Cs2FBr (P4/mbm)

The formula and the starting structure were drawn at random, so another structure may well be more stable.

The geometry is from PBEsol (Quantum ESPRESSO, 45 Ry cutoff) under symmetry constraints. Single-point runs followed with G0W0@PBE (VASP). Values from the machine-learned potential SevenNet-0 and rSCAN (GPAW) follow a separate relaxation.

Computing times, on virtual CPUs of a shared server
Method | k-points | One run
PBEsol (Quantum ESPRESSO) | 3×3×6 | not given
rSCAN (GPAW) | 3×3×6 | 3.6 min on 2 CPUs
HSE06@PBE (GPAW) | 2×2×3 | 61 s on 2 CPUs
G0W0@PBE (VASP) | 1×1×3 | not given
SevenNet-0 | n/a | under 1 s on 1 CPU
One run is the wall time to compute the 8-atom cell from scratch, at fixed geometry with those k-points, plus any analysis of its bands, orbitals and charges, which differs between methods.

A machine-learned potential finds that this structure, once disturbed, distorts and gains at least 35 meV per atom. The G0W0@PBE gap is rough, as its k-mesh is coarse. The formation energy's elemental references include the Br2 molecule.

Band gap (eV): PBEsol gives 3.99, G0W0@PBE gives 6.56, rSCAN gives 4.60
Formation energy (eV/atom): PBEsol gives −2.237, SevenNet-0 gives −2.181
Volume per atom (Å³): PBEsol gives 33.97, SevenNet-0 gives 37.82, rSCAN gives 35.60
Bulk modulus (GPa): SevenNet-0 gives 14
Shear modulus (GPa): SevenNet-0 gives 7
Debye temperature from elasticity (K): SevenNet-0 gives 127
Highest TO phonon at Γ (cm⁻¹): PBEsol gives 203, SevenNet-0 gives 188

In PBEsol the gap is direct; the valence edge is mainly Br p.

At 0 K, PBEsol finds a vibration that is very soft or unstable, though local-orbital vdW-DF-C09 in the program SIESTA finds no imaginary vibration at the zone centre.

The crystal is tetragonal (P4/mbm). Its primitive cell in POSCAR format:
Cs2FBr
1.0
8.2408 0 0
0 8.2408 0
0 0 4.0016
F Br Cs
2 2 4
Direct
0 0.5 0
0.5 0 0
0 0 0
0.5 0.5 0
0.3277 0.8277 0.5
0.1723 0.3277 0.5
0.8277 0.6723 0.5
0.6723 0.1723 0.5

Cs has 4 Br at 3.65 and 2 F at 2.84 Å.